Relaxed structures: amorphous Ta43Al23Zr18Hf16 oxide

A learned potential made each cell by melting and quenching, and DFT then relaxed it at 0 K.

A cell of the glass, with its volume free (Al8Hf5O69Ta14Zr6), relaxed in r2SCAN+rVV10:
102
Lattice="11.0487 0 0 0 11.0487 0 0 0 11.0487" pbc="T T T"
Ta 0.18 1.079 0.009
O 1.715 2.16 0.032
Hf 10.557 6.518 0.081
Ta 5.631 0.871 0.187
Zr 7.031 4.626 0.172
O 2.149 5.247 0.3
O 6.984 2.507 0.36
O 8.614 6.117 0.372
O 1.336 7.748 0.471
O 4.774 4.313 0.657
Ta 2.989 6.901 0.667
O 1.247 10.58 0.725
O 7.878 9.186 0.797
O 4.211 0.039 0.959
O 9.778 1.125 1.269
Hf 7.378 7.444 1.428
O 8.709 3.854 1.702
O 6.731 0.643 1.845
O 3.5 8.484 1.847
Ta 8.232 2.053 1.853
O 2.949 3.345 2.009
O 10.923 6.09 1.959
Zr 2.701 10.483 2.235
O 6.414 5.018 2.256
O 3.662 6.091 2.331
Ta 4.579 4.263 2.716
O 0.113 3.474 2.778
O 6.015 7.593 2.92
O 1.74 1.099 2.986
O 8.503 6.619 2.957
O 5.329 2.554 3.089
Ta 10.029 4.918 3.092
Al 4.277 7.556 3.198
Al 1.707 2.862 3.317
Ta 5.906 0.729 3.738
O 7.971 1.993 3.706
O 4.348 10.835 3.66
O 1.698 9.729 3.779
O 7.32 10.449 4.062
O 4.986 5.409 4.334
Zr 7.032 6.167 4.285
O 2.753 3.829 4.403
O 10.285 0.024 4.452
Al 0.971 0.382 4.51
O 8.45 4.433 4.489
O 10.773 5.337 4.767
O 3.68 7.952 4.775
O 1.024 2.184 5.064
Al 2.312 9.089 5.329
Ta 8.721 10.601 5.318
O 6.002 1.525 5.441
Hf 7.563 2.861 5.619
O 6.23 7.68 5.615
O 8.398 6.654 5.788
O 1.063 7.971 5.9
Al 4.773 5.078 6.044
Al 9.474 5.292 5.963
O 1.748 10.773 5.977
O 9.226 8.983 6.119
Ta 1.993 3.355 6.239
O 6.49 4.614 6.192
O 8.486 1.174 6.356
Al 4.665 7.997 6.386
O 4.018 3.633 6.539
O 2.022 5.295 6.664
O 7.086 10.018 6.666
O 3.511 9.229 6.795
O 8.806 3.959 7.04
Ta 7.661 8.072 6.992
O 4.442 6.371 7.194
Ta 0.956 6.719 7.203
O 0.361 3.449 7.399
O 10.311 5.953 7.425
O 2.596 1.962 7.453
Hf 2.99 11.009 7.552
O 6.638 2.653 7.772
Zr 6.92 0.548 7.896
O 4.817 0.736 8.004
Al 7.218 4.466 8.005
O 7.227 6.332 8.089
O 5.711 8.304 8.054
Zr 4.508 2.775 8.295
Ta 10.129 3.841 8.726
O 8.276 8.628 8.695
O 1.295 7.65 8.778
Ta 5.466 6.685 9.006
O 8.438 0.479 9.073
O 5.687 4.66 9.069
O 3.066 3.949 9.204
O 2.2 10.501 9.212
O 8.279 4.199 9.492
O 10.429 2.351 9.83
O 10.945 5.08 9.836
O 10.629 10.744 9.9
O 6.335 10.776 10.006
O 3.864 7.171 10.083
Zr 0.989 9.221 10.091
Hf 8.674 9.834 10.123
O 4.489 2.151 10.355
O 10.163 8.369 10.483
O 6.265 6.641 10.846
Ta 3.055 3.558 11.019

A cell of the glass, with its volume free (Al7Hf5O65Ta13Zr6), relaxed in r2SCAN+rVV10:
96
Lattice="10.6927 0 0 0 10.6927 0 0 0 10.6927" pbc="T T T"
O 5.318 5.639 0.159
Ta 8.059 2.5 0.603
O 1.147 10.559 0.639
O 6.421 3.335 0.935
Ta 2.417 8.697 0.883
O 9.32 3.825 1.117
O 9.226 6.906 1.067
O 8.019 0.701 1.151
O 3.83 7.541 1.439
O 5.15 10.258 1.373
O 0.98 7.543 1.452
Al 4.599 5.909 1.751
Ta 5.875 8.482 1.983
O 0.083 1.975 2.245
O 7.615 8.885 2.183
O 0.789 5.005 2.371
O 3.885 4.429 2.457
O 2.526 9.715 2.521
Al 8.364 10.4 2.547
Ta 0.886 0.316 2.554
Ta 10.328 6.637 2.59
O 10.044 9.988 2.626
O 5.898 6.67 2.738
O 8.028 2.637 2.809
Ta 9.739 3.496 3.007
Zr 4.347 0.349 3.095
O 2.593 1.435 3.145
O 5.562 1.989 3.258
O 9.261 5.314 3.462
Ta 2.189 4.773 3.651
O 2.952 6.472 3.705
O 5.19 9.214 3.666
Al 4.778 3.488 3.783
O 7.769 0.36 4.09
O 10.561 7.699 4.061
O 0.688 3.344 4.362
O 0.694 0.554 4.564
O 5.551 4.865 4.56
Al 6.421 6.463 4.616
Al 1.877 2.006 4.697
Ta 7.334 2.049 4.657
O 3.193 3.361 4.659
O 7.791 7.511 4.683
O 8.925 3.174 4.883
O 4.492 0.369 5.171
O 1.381 5.494 5.272
O 4.988 7.259 5.417
Al 9.365 7.671 5.367
O 5.589 2.733 5.552
Zr 2.922 6.889 5.748
Hf 5.068 9.204 5.936
Zr 10.518 4.294 6.243
O 2.946 8.879 6.191
O 7.035 5.51 6.308
O 2.194 1.502 6.363
O 9.59 6.188 6.365
O 9.759 9.107 6.364
O 6.862 9.677 6.427
Hf 0.251 0.214 6.525
O 7.637 1.727 6.589
Ta 5.457 4.485 6.638
Hf 4.119 1.515 6.773
O 10.376 2.176 6.883
O 3.773 5.309 6.856
Al 8.286 5.857 7.609
O 1.882 7.023 7.565
O 8.885 4.073 7.662
O 1.166 4.321 7.684
O 4.996 3.002 7.847
O 4.849 8.24 7.943
Zr 8.057 9.279 7.886
O 4.303 10.632 7.882
O 9.425 0.242 7.956
Ta 8.732 2.184 8.086
O 1.282 10.341 8.175
O 7.286 7.346 8.261
Hf 2.774 8.738 8.316
O 5.967 5.16 8.509
Ta 2.255 5.386 8.807
O 9.372 6.285 9.003
O 7.046 10.501 9.074
Ta 5.538 6.962 9.287
O 7.379 2.756 9.409
O 3.549 6.883 9.394
O 3.336 4.144 9.652
O 9.481 8.952 9.725
Hf 10.633 10.571 9.701
O 9.649 1.717 9.883
Zr 5.315 3.611 9.935
O 1.259 8.427 9.863
Zr 5.26 10.553 9.9
O 1.012 5.797 10.123
O 3.447 9.502 10.147
O 4.776 1.67 10.212
Ta 10.328 7.196 10.216
O 5.973 8.247 10.643

A cell of the glass, with its volume free (Al7Hf5O70Ta15Zr6), relaxed in r2SCAN+rVV10:
103
Lattice="10.9519 0 0 0 10.9519 0 0 0 10.9519" pbc="T T T"
Ta 8.22 3.27 0.116
O 3.069 5.498 0.271
O 5.579 0.969 0.624
O 6.344 3.817 0.632
Hf 5.383 5.806 0.576
O 6.247 9.51 0.63
O 0.739 4.481 0.691
O 9.459 8.712 0.827
O 2.936 8.914 0.8
Zr 8.888 6.775 0.912
O 8.056 0.172 1.005
Ta 4.747 2.643 1.011
O 0.824 7.158 0.998
Al 4.741 8.74 1.187
Al 9.75 10.432 1.28
O 2.985 2.613 1.633
O 8.744 3.082 1.874
Hf 2.337 4.478 1.915
O 7.271 5.872 2.009
O 5.058 7.246 2.049
O 4.527 4.627 2.208
O 0.595 9.679 2.174
Ta 6.542 10.873 2.211
O 10.212 0.858 2.267
Ta 1.787 8.167 2.267
O 4.756 10.033 2.492
O 9.62 6.134 2.752
O 2.713 6.406 2.767
O 5.21 1.517 2.968
Al 9.085 1.901 3.103
Al 4.453 6.196 3.329
O 7.166 9.408 3.297
O 1.046 4.367 3.489
O 7.575 1.065 3.558
Ta 7.816 5.459 3.746
O 2.874 8.938 3.707
Hf 0.335 0.123 3.85
O 7.248 3.633 3.844
O 2.207 0.782 3.881
O 0.732 7.531 3.974
O 9.657 9.801 4.032
Ta 0.05 5.68 4.233
Hf 3.817 10.744 4.158
O 5.97 5.806 4.341
O 10.09 1.763 4.586
Ta 6.146 2.213 4.579
O 9.475 4.582 4.701
O 8.332 7.103 4.79
Ta 8.235 8.966 4.856
O 4.824 3.497 5.021
O 3.802 6.493 5.069
Zr 2.284 7.879 5.431
O 5.245 0.652 5.457
O 0.869 10.005 5.561
O 1.012 5.841 5.884
O 3.645 9.63 5.929
O 6.762 9.387 6.023
O 7.294 2.505 6.15
Ta 4.86 5.128 6.059
Zr 9.817 3.014 6.236
O 9.332 9.341 6.612
O 0.679 3.275 6.713
O 9.152 4.742 7.143
O 3.286 4.962 7.084
O 6.103 6.055 7.052
Zr 5.264 10.077 7.104
O 1.399 8.068 7.164
Al 1.453 4.726 7.337
Ta 0.355 9.633 7.331
O 5.314 3.539 7.685
O 8.948 2.015 7.843
O 0.144 0.532 7.965
Ta 6.942 2.561 8.048
O 4.284 8.114 7.952
O 6.115 0.807 8.072
Al 8.468 8.969 8.184
O 8.245 7.135 8.277
O 0.176 5.306 8.563
O 6.662 9.104 8.606
Ta 9.168 5.537 8.806
Zr 6.092 7.07 8.817
O 10.186 8.829 8.758
Al 4.029 4.131 8.886
O 7.702 4.129 9.081
O 2.242 4.34 9.058
O 1.681 9.731 9.063
O 8.426 10.567 9.144
Ta 9.831 0.911 9.297
O 4.486 10.319 9.384
O 5.035 5.448 9.512
Ta 3.356 8.767 9.473
O 1.92 7.376 9.704
O 7.363 1.837 9.921
Hf 6.514 10.82 10.021
O 4.284 2.923 10.201
O 10.237 6.789 10.172
Ta 1.319 5.59 10.269
O 9.867 2.443 10.364
Zr 0.295 8.658 10.435
O 4.719 7.743 10.501
O 7.1 6.709 10.637
O 10.632 10.728 10.684
O 9.071 4.935 10.836

A cell of the glass, with its volume free (Al8Hf6O69Ta14Zr5), relaxed in r2SCAN+rVV10:
102
Lattice="10.8366 0 0 0 10.8366 0 0 0 10.8366" pbc="T T T"
O 3.415 7.867 0.213
Al 5.006 7.14 0.642
O 6.194 0.951 0.84
O 9.42 1.847 0.773
O 6.977 4.944 0.781
O 7.662 9.575 0.8
Zr 3.074 4.521 0.86
O 9.582 5.765 0.927
Hf 8.67 3.772 1.04
Al 5.971 9.939 1.038
O 10.298 10.055 0.984
O 1.909 0.12 1.342
Ta 0.455 1.879 1.397
O 4.608 3.281 1.524
O 4.552 5.784 1.642
O 4.28 10.248 1.629
O 2.195 2.683 1.68
Zr 3.857 1.361 1.869
O 10.659 3.693 1.945
O 5.746 8.256 1.899
Ta 0.139 5.845 2.25
O 0.574 7.666 2.301
O 7.516 3.079 2.545
O 2.006 5.268 2.49
Hf 0.637 9.662 2.522
Zr 5.873 4.464 2.627
O 10.832 0.959 3.025
O 5.22 1.387 3.393
O 8.12 0.534 3.522
O 9.715 5.841 3.604
O 6.658 6.202 3.553
O 3.631 7.415 3.588
Ta 5.406 7.848 3.789
Al 2.997 5.796 3.878
O 2.038 9.953 4.023
Ta 6.856 1.814 4.104
O 4.422 4.871 4.212
O 10.211 9.688 4.175
Al 8.236 6.439 4.343
Ta 9.707 0.741 4.641
O 6.408 3.59 4.633
O 7.921 8.1 4.699
O 5.09 9.328 4.823
O 1.663 5.696 4.996
O 8.798 2.471 5.114
O 3.057 1.533 5.198
Al 9.303 8.835 5.422
Ta 1.918 0.041 5.6
O 0.418 1.269 5.572
O 7.968 5.411 5.724
O 5.169 7.008 5.732
O 6.406 1.069 5.894
Zr 5.837 5.054 5.948
O 10.375 7.579 6.001
O 8.822 10.424 6.166
O 2.426 7.785 6.434
Ta 0.879 6.403 6.512
Hf 4.449 1.556 6.59
Ta 8.906 3.82 6.556
Ta 4.159 8.512 6.571
O 4.593 3.588 6.668
O 10.477 4.902 6.748
O 3.564 10.398 6.688
O 0.918 9.942 6.938
O 5.902 9.159 7.38
Hf 7.248 10.642 7.547
O 9.682 2.449 7.624
O 7.334 3.852 7.559
O 2.518 5.562 7.844
O 3.123 2.333 7.996
O 5.379 5.487 7.98
O 5.579 0.927 8.299
Ta 3.79 4.227 8.411
O 0.559 6.739 8.528
O 4.06 7.95 8.462
Al 0.902 10.011 8.653
O 7.726 9.108 8.906
O 8.496 5.874 8.951
Al 5.953 8.447 9.062
O 2.278 0.124 9.162
O 10.159 10.629 9.185
O 7.807 0.78 9.305
Zr 9.616 1.936 9.502
Hf 6.739 5.05 9.484
Ta 2.425 6.953 9.483
Al 2.474 1.827 9.585
O 5.295 3.452 9.57
O 1.614 8.728 9.691
Ta 10.143 5.943 9.825
O 2.617 3.582 9.932
Ta 6.125 1.726 9.988
O 10.039 4.021 10.012
O 3.832 5.639 10.013
O 7.678 3.052 10.132
O 6.14 7.012 10.106
O 5.259 9.624 10.22
O 0.766 1.835 10.297
O 9.754 7.799 10.342
Ta 9.051 9.489 10.449
O 3.932 1.273 10.579
Hf 3.219 9.916 10.671
O 1.302 5.955 10.824

A cell of the glass, with its volume free (Al8Hf5O69Ta14Zr6), relaxed in r2SCAN+rVV10:
102
Lattice="10.8291 0 0 0 10.8291 0 0 0 10.8291" pbc="T T T"
O 9.804 2.158 0.095
O 1.993 2.433 0.441
O 0.684 6.683 0.441
O 10.222 9.832 0.387
O 4.278 0.496 0.568
Hf 1.643 4.381 0.589
Zr 7.814 8.639 0.676
O 5.97 9.63 0.722
O 2.124 9.944 0.664
O 3.914 7.905 0.888
Ta 6.113 3.606 1.211
O 7.95 4.038 1.191
Hf 0.725 8.52 1.287
O 6.902 1.659 1.378
O 5.243 5.297 1.466
Al 9.309 3.004 1.616
O 10.752 3.931 1.919
O 7.607 7.143 2.044
Zr 3.985 9.656 1.966
O 4.797 2.897 2.441
O 2.409 4.423 2.492
O 7.984 10.106 2.635
O 10.062 8.309 2.666
O 2.022 8.523 2.784
O 5.538 0.099 2.97
O 3.032 0.528 2.999
Al 7.251 0.893 2.958
O 8.944 1.949 2.987
Al 0.878 4.219 3.357
Zr 4.249 4.85 3.521
O 6.579 4.45 3.623
Ta 7.213 6.389 3.696
Ta 4.406 1.424 3.81
O 10.401 10.779 3.79
Ta 9.195 9.402 3.935
O 4.264 8.857 3.991
O 0.183 5.624 4.088
O 2.912 6.224 4.1
Al 10.216 1.626 4.284
O 6.567 1.861 4.305
O 5.434 6.536 4.254
O 0.701 2.85 4.439
O 7.368 8.193 4.509
Ta 2.587 8.013 4.555
O 3.809 3.202 4.726
O 8.478 5.616 4.947
O 1.739 9.727 5.223
Hf 7.427 3.388 5.253
O 9.245 2.592 5.503
O 9.719 8.182 5.454
O 4.303 0.727 5.576
Ta 10.302 6.274 5.658
Zr 5.602 8.371 5.669
O 8.627 10.396 5.83
O 1.27 7.098 5.932
O 10.756 0.957 6.163
O 3.713 7.75 6.2
O 4.169 5.038 6.437
Al 3.454 3.326 6.493
Hf 0.498 3.009 6.584
O 2.225 1.762 6.741
O 6.636 4.316 6.84
O 10.416 4.826 6.768
Ta 1.485 10.666 6.757
Al 9.005 1.285 6.906
O 5.684 9.877 6.934
O 7.356 2.01 6.975
O 6.437 6.981 7.01
O 2.026 4.247 7.097
Ta 9.271 9.135 7.219
Hf 2.648 6.267 7.268
Ta 4.535 0.466 7.461
O 4.724 2.537 7.458
Al 5.428 5.614 7.47
O 0.299 9.449 7.623
O 3.078 10.058 7.607
O 9.629 7.137 7.698
O 10.065 2.481 8.084
O 9.18 0.092 8.274
O 7.822 8.788 8.308
Ta 6.421 3.035 8.425
O 4.205 6.61 8.535
O 1.283 6.732 8.659
Zr 7.649 6.785 8.755
O 5.966 0.837 8.897
O 6.124 4.997 9.048
O 3.44 1.129 9.061
O 8.911 5.178 9.153
O 7.922 2.701 9.444
Al 9.519 3.487 9.443
O 0.818 0.512 9.518
Ta 10.548 6.323 9.546
O 0.193 4.424 9.937
Ta 9.811 0.441 10.058
O 9.185 7.548 10.27
O 5.549 2.834 10.412
O 6.587 7.367 10.369
Ta 2.465 0.811 10.547
O 3.173 5.105 10.538
Zr 4.598 6.498 10.577
O 7.955 10.654 10.589
Ta 6.136 0.588 10.784

A cell of the glass, with its volume free (Al7Hf5O65Ta13Zr6), relaxed in r2SCAN+rVV10:
96
Lattice="10.7678 0 0 0 10.7678 0 0 0 10.7678" pbc="T T T"
O 3.868 0.858 0.205
O 9.212 4.657 0.173
O 5.766 9.956 0.176
O 1.402 3.099 0.538
Hf 1.889 1.259 0.564
O 8.122 0.635 0.97
Hf 6.287 1.099 1.081
O 2.032 9.839 1.084
Ta 7.499 4.418 1.163
Al 7.677 7.552 1.348
O 4.206 7.821 1.271
O 4.048 5.229 1.356
Zr 4.049 9.717 1.377
O 6.742 6.049 1.497
O 0.058 0.543 1.588
O 6.351 3.019 1.627
O 0.689 5.692 1.56
Al 1.175 4.024 1.935
O 9.228 7.137 2.096
O 6.813 8.64 2.416
O 5.165 0.248 2.64
O 2.405 1.206 2.689
O 8.591 4.252 2.673
Ta 1.034 10.308 2.889
O 0.142 3.061 2.966
Ta 10.74 6.772 3.077
Ta 3.827 5.512 3.158
O 2.366 4.134 3.27
O 0.249 8.654 3.36
O 2.955 9.527 3.45
O 2.278 6.757 3.671
O 8.508 1.606 3.835
O 4.962 4.345 4.032
O 4.71 7.123 3.98
Ta 9.287 3.242 4.088
Ta 6.546 8.458 4.225
Hf 1.593 2.373 4.316
O 0.738 0.537 4.424
O 10.113 5.631 4.358
Zr 4.208 0.372 4.452
O 7.533 6.989 4.753
O 7.588 9.861 4.831
Ta 3.185 8.116 4.957
O 4.983 9.307 5.012
Al 7.61 0.805 5.107
O 3.42 2.097 5.113
O 5.916 1.393 5.184
O 7.943 3.852 5.313
O 10.713 2.94 5.51
Zr 5.198 3.373 5.812
O 1.434 7.796 5.789
O 2.882 9.923 6.003
Zr 8.11 5.67 6.101
O 5.971 5.381 6.344
O 8.411 1.301 6.611
O 3.969 7.298 6.559
O 3.58 4.009 6.777
O 9.659 6.807 6.768
O 0.567 0.582 7.155
Hf 10.266 2.179 7.436
Ta 0.595 7.184 7.356
O 6.461 8.324 7.492
O 6.132 2.926 7.649
Ta 5.415 6.732 7.622
O 1.802 5.8 7.659
Ta 2.139 10.438 7.713
O 9.219 4.126 7.776
O 3.264 1.109 7.942
O 7.461 6.137 8.125
O 1.105 3.112 8.238
Zr 7.339 1.255 8.341
O 0.793 8.803 8.292
Ta 2.614 4.128 8.401
O 5.663 0.006 8.453
O 4.703 5.321 8.906
O 9.191 1.718 9.137
Al 5.579 3.681 9.198
Ta 8.771 5.247 9.159
O 8.096 10.205 9.157
Al 4.442 1.174 9.277
O 10.418 6.302 9.286
Ta 6.511 9.093 9.339
O 2.882 9.614 9.279
O 3.921 3.009 9.398
O 4.993 7.716 9.375
O 0.882 0.385 9.823
O 6.08 1.945 9.963
O 7.036 4.374 9.954
O 2.25 5.137 10.068
Al 1.303 9.169 10.174
O 7.563 7.914 10.42
Hf 9.643 0.071 10.541
Al 0.841 6.105 10.563
Zr 3.762 6.569 10.575
O 1.888 7.501 10.567
O 10.363 9.065 10.741
